Relaxed point defects in MgV2O6 (C2/m)

Each is one defect in a periodic cell, named by the atoms that it adds and removes. Nearby atoms may have rearranged, and its site needn't be the most stable one. Unless it was free, the lattice is the bulk crystal's, which may come from another functional.

Ni in place of one Mg atom (Mg7NiO48V16, atomic moments summing to 2 μB), loosely relaxed in r2SCAN:
72
Lattice="1.8758 6.9438 -6.7241 -1.8758 6.9438 6.7241 7.7786 0 7.8252" pbc="T T T"
O 3.321 6.942 -3.822
O 3.416 5.207 -2.33
O 3.409 8.678 -2.329
V 3.01 6.942 -1.804
O 1.406 6.939 -1.451
O 1.393 3.5 -1.44
O 1.395 10.391 -1.438
O 3.877 3.466 -0.372
O 3.879 6.944 -0.355
O 3.88 10.42 -0.374
Mg 0.006 3.446 0.002
Mg 0.002 6.942 -0.001
Mg 4.823 5.204 0.561
Mg 4.821 8.68 0.561
O 0.919 1.671 0.918
O 0.956 5.204 0.912
O 0.956 8.673 0.908
O 0.919 12.219 0.916
O 5.77 6.938 1.493
O 3.415 1.728 1.966
O 3.423 5.208 2.012
O 3.421 8.68 2.012
O 3.414 12.152 1.964
V 1.82 1.725 2.354
V 1.817 5.207 2.363
V 1.815 8.68 2.36
V 1.819 12.159 2.352
O 8.285 6.94 2.484
O 1.422 3.461 2.869
V 6.665 3.461 2.911
O 1.413 6.943 2.883
V 6.692 6.94 2.904
O 1.413 10.425 2.863
V 6.665 10.42 2.911
O 6.317 5.199 3.441
O 6.315 8.682 3.439
O 1.466 5.203 4.384
O 1.464 8.686 4.382
V 1.117 3.464 4.912
V 1.089 6.944 4.919
O 6.369 6.941 4.94
V 1.117 10.423 4.912
O 6.368 3.46 4.96
O 6.359 10.423 4.954
O -0.504 6.944 5.339
V 5.963 1.726 5.471
V 5.967 5.205 5.463
V 5.964 8.677 5.46
V 5.962 12.159 5.468
O 4.361 5.205 5.811
O 4.359 8.675 5.811
O 4.368 1.732 5.86
O 4.366 12.156 5.857
O 2.011 6.946 6.33
Ni -1.874 6.942 6.723
O 6.863 1.666 6.907
O 6.825 5.211 6.915
O 6.826 8.681 6.91
O 6.862 12.211 6.905
Mg 2.96 5.205 7.262
Mg 2.959 8.68 7.262
Mg 7.776 10.439 7.82
O 3.902 3.465 8.197
O 3.902 6.94 8.178
O 3.905 10.418 8.195
O 6.388 3.493 9.26
O 6.376 6.946 9.273
O 6.389 10.384 9.263
V 4.772 6.943 9.627
O 4.374 5.207 10.152
O 4.365 8.678 10.153
O 4.461 6.942 11.645

Ni in place of one Mg atom (Mg7NiO48V16, charge +2), loosely relaxed in r2SCAN:
72
Lattice="1.8758 6.9438 -6.7241 -1.8758 6.9438 6.7241 7.7786 0 7.8252" pbc="T T T"
O 3.341 6.957 -3.798
O 3.477 5.176 -2.4
O 3.405 8.678 -2.321
V 3.045 6.917 -1.808
O 1.447 6.863 -1.459
O 1.384 3.537 -1.437
O 1.383 10.364 -1.329
O 3.851 3.466 -0.385
O 3.926 6.912 -0.361
Mg 0.003 3.489 0.007
Mg 0.001 6.828 -0.006
Mg 0.019 10.025 0.033
Mg 4.799 5.184 0.562
Mg 4.821 8.706 0.551
O 0.888 12.553 0.849
O 0.876 1.545 0.882
O 0.961 5.2 0.934
O 0.995 8.472 0.896
O 5.769 3.495 1.47
O 5.808 6.973 1.538
O 3.35 12.128 1.895
O 3.375 1.755 1.965
O 3.417 5.169 2.047
O 3.43 8.727 2.03
V 1.77 12.177 2.296
V 1.795 1.725 2.374
V 1.812 5.2 2.388
V 1.824 8.679 2.356
O 8.383 7.03 2.469
O 1.28 10.443 2.674
O 1.354 3.437 2.858
V 6.689 3.465 2.884
O 1.477 6.937 2.942
V 6.75 6.97 2.91
V 6.678 10.444 2.934
O 6.427 5.211 3.43
O 6.356 8.714 3.476
O 1.413 8.718 4.342
O 1.34 5.203 4.399
V 1.087 3.456 4.941
O 6.333 6.944 4.898
V 1.026 6.966 4.913
V 1.1 10.44 4.899
O 6.423 3.442 4.97
O 6.489 10.453 5.115
V 5.97 5.208 5.441
O -0.608 7.028 5.352
V 5.988 1.731 5.45
V 5.971 8.687 5.473
V 6.004 12.189 5.513
O 4.362 5.187 5.769
O 4.367 8.723 5.807
O 4.41 1.748 5.862
O 4.42 12.145 5.899
O 2.031 3.475 6.338
O 1.969 6.982 6.282
O 6.908 1.555 6.945
O 6.808 5.2 6.902
O 6.81 8.511 6.931
O 6.866 12.579 6.966
Mg 2.994 5.177 7.263
Mg 2.964 8.706 7.275
Ni 7.775 0.094 7.822
O 3.929 3.474 8.214
O 3.844 6.915 8.179
O 6.4 10.365 9.182
O 6.395 3.529 9.273
O 6.328 6.887 9.267
V 4.732 6.932 9.623
O 4.351 8.691 10.134
O 4.305 5.193 10.215
O 4.459 6.972 11.613

Ni in place of one Mg atom (Mg7NiO48V16, charge -2, atomic moments summing to 2 μB), loosely relaxed in r2SCAN:
72
Lattice="1.8758 6.9438 -6.7241 -1.8758 6.9438 6.7241 7.7786 0 7.8252" pbc="T T T"
O 3.271 6.942 -3.859
O 3.414 5.215 -2.334
O 3.41 8.674 -2.331
V 2.997 6.942 -1.811
O 1.38 3.52 -1.464
O 1.383 6.939 -1.471
O 1.384 10.37 -1.454
O 3.887 3.47 -0.367
O 3.868 6.942 -0.353
O 3.883 10.415 -0.367
Ni 0.003 0.018 0.001
Mg 0.003 3.441 -0.006
Mg 0.002 6.943 -0.002
Mg -0.001 10.446 0.004
Mg 4.817 5.202 0.563
Mg 4.814 8.674 0.563
O 0.931 1.752 0.921
O 0.95 5.211 0.913
O 0.958 8.669 0.912
O 0.933 12.133 0.923
O 5.761 6.937 1.477
O 3.438 1.719 1.974
O 3.426 5.232 2.031
O 3.429 8.651 2.034
O 3.438 12.167 1.97
V 1.836 1.723 2.362
V 1.811 5.21 2.371
O 8.297 6.949 2.44
V 1.814 8.672 2.373
V 1.835 12.162 2.362
O 1.44 3.48 2.892
V 6.67 3.454 2.913
O 1.386 6.941 2.895
V 6.704 6.94 2.882
O 1.448 10.405 2.89
V 6.665 10.424 2.91
O 6.336 5.208 3.422
O 6.323 8.676 3.417
O 1.454 5.208 4.406
O 1.451 8.676 4.401
V 1.115 3.46 4.912
O 6.333 3.48 4.932
V 1.078 6.945 4.942
O 6.396 6.944 4.928
V 1.115 10.429 4.911
O 6.337 10.405 4.929
V 5.969 5.212 5.45
O -0.515 6.945 5.384
V 5.945 1.721 5.46
V 5.968 8.674 5.451
V 5.947 12.16 5.462
O 4.353 5.234 5.789
O 4.354 8.649 5.792
O 4.343 12.166 5.848
O 4.342 1.715 5.853
O 2.02 6.946 6.346
O 6.851 1.753 6.9
O 6.824 5.215 6.91
O 6.83 8.674 6.909
O 6.846 12.127 6.902
Mg 2.967 5.21 7.258
Mg 2.967 8.682 7.261
O 3.898 3.469 8.189
O 3.913 6.941 8.176
O 3.898 10.413 8.191
O 6.395 3.513 9.276
O 6.399 6.945 9.292
O 6.406 10.362 9.29
V 4.784 6.941 9.634
O 4.371 5.209 10.153
O 4.369 8.668 10.157
O 4.512 6.938 11.683

Ni in place of one Mg atom (Mg7NiO48V16, charge -1, atomic moments summing to 1 μB), loosely relaxed in r2SCAN:
72
Lattice="1.8758 6.9438 -6.7241 -1.8758 6.9438 6.7241 7.7786 0 7.8252" pbc="T T T"
O 3.288 6.942 -3.851
O 3.415 5.209 -2.33
O 3.412 8.677 -2.329
V 3.003 6.943 -1.817
O 1.398 6.941 -1.463
O 1.393 3.512 -1.448
O 1.394 10.377 -1.446
O 3.878 3.468 -0.371
O 3.867 6.943 -0.362
O 3.88 10.417 -0.372
Mg 0.004 3.431 0
Mg 0.002 6.942 -0.001
Mg 0 10.453 -0.002
Mg 4.819 5.207 0.562
Mg 4.819 8.677 0.563
O 0.934 1.741 0.921
O 0.951 5.215 0.912
O 0.952 8.665 0.91
O 0.927 12.15 0.919
O 5.761 6.94 1.48
O 3.437 1.728 1.969
O 3.419 5.223 2.018
O 3.418 8.663 2.018
O 3.433 12.155 1.964
V 1.836 1.725 2.358
V 1.809 5.21 2.367
O 8.289 6.942 2.437
V 1.807 8.675 2.366
V 1.833 12.159 2.355
O 1.43 3.481 2.888
V 6.664 3.46 2.913
O 1.386 6.943 2.893
V 6.7 6.941 2.883
O 1.424 10.405 2.884
V 6.663 10.421 2.912
O 6.319 5.206 3.422
O 6.318 8.675 3.42
O 1.464 5.209 4.403
O 1.463 8.678 4.401
V 1.119 3.463 4.911
O 6.357 3.48 4.939
V 1.082 6.944 4.94
O 6.396 6.942 4.93
V 1.119 10.425 4.91
O 6.351 10.404 4.934
O -0.507 6.943 5.385
V 5.949 1.725 5.467
V 5.974 5.209 5.457
V 5.972 8.675 5.457
V 5.946 12.159 5.465
O 4.363 5.222 5.804
O 4.362 8.661 5.805
O 4.349 1.729 5.858
O 4.344 12.157 5.853
O 2.02 6.944 6.343
Ni -1.874 6.942 6.723
O 6.854 1.736 6.904
O 6.829 5.219 6.913
O 6.83 8.67 6.911
O 6.848 12.143 6.901
Mg 2.963 5.207 7.26
Mg 2.962 8.678 7.261
O 3.902 3.468 8.194
O 3.914 6.942 8.185
O 3.904 10.417 8.194
O 6.389 3.507 9.269
O 6.384 6.944 9.285
O 6.389 10.372 9.272
V 4.779 6.942 9.64
O 4.37 5.208 10.152
O 4.367 8.676 10.153
O 4.494 6.942 11.674

Ni in place of one Mg atom (Mg7NiO48V16, charge +1, atomic moments summing to 1 μB), loosely relaxed in r2SCAN:
72
Lattice="1.8758 6.9438 -6.7241 -1.8758 6.9438 6.7241 7.7786 0 7.8252" pbc="T T T"
Ni 1.874 6.941 -6.72
O 3.343 6.956 -3.811
O 3.434 5.211 -2.345
O 3.413 8.689 -2.323
V 3.028 6.949 -1.796
O 1.383 3.535 -1.433
O 1.429 6.936 -1.436
O 1.39 10.387 -1.411
O 3.869 3.462 -0.38
O 3.908 6.945 -0.35
Mg 0.025 3.482 0.023
Mg 0 6.944 0.001
Mg 4.806 5.181 0.56
Mg 4.801 8.691 0.563
O 0.916 1.652 0.923
O 0.96 5.224 0.921
O 0.951 8.662 0.901
O 0.866 12.35 0.897
O 5.807 6.919 1.518
O 5.772 10.393 1.477
O 3.379 12.157 1.927
O 3.414 1.746 1.962
O 3.419 5.232 2.03
O 3.404 8.675 2.024
V 1.797 12.179 2.345
V 1.825 1.74 2.363
V 1.812 5.223 2.375
O 8.375 6.937 2.439
V 1.795 8.684 2.358
O 1.377 10.448 2.825
V 6.675 3.441 2.92
O 1.419 3.474 2.874
V 6.751 6.924 2.895
O 1.383 6.954 2.904
V 6.67 10.409 2.907
O 6.376 5.188 3.448
O 6.363 8.653 3.427
O 1.404 5.226 4.396
O 1.39 8.694 4.376
V 1.106 3.471 4.92
O 6.406 6.927 4.925
V 1.024 6.957 4.931
V 1.101 10.441 4.909
O 6.405 3.434 5.004
O 6.359 10.406 4.952
O -0.598 6.944 5.391
V 5.983 1.702 5.484
V 5.985 5.198 5.47
V 5.968 8.657 5.453
V 5.953 12.141 5.463
O 4.375 5.209 5.8
O 4.36 8.645 5.794
O 4.4 1.723 5.897
O 4.363 12.136 5.861
O 2.01 3.49 6.346
O 1.972 6.962 6.304
O 6.907 1.529 6.935
O 6.824 5.219 6.929
O 6.816 8.66 6.908
O 6.859 12.222 6.908
Mg 2.98 5.186 7.264
Mg 2.975 8.7 7.266
Mg 7.75 10.411 7.808
O 3.871 6.937 8.177
O 3.914 10.416 8.205
O 6.388 3.489 9.245
O 6.349 6.946 9.264
O 6.396 10.35 9.267
V 4.75 6.932 9.623
O 4.364 5.192 10.149
O 4.343 8.67 10.173
O 4.441 6.924 11.641
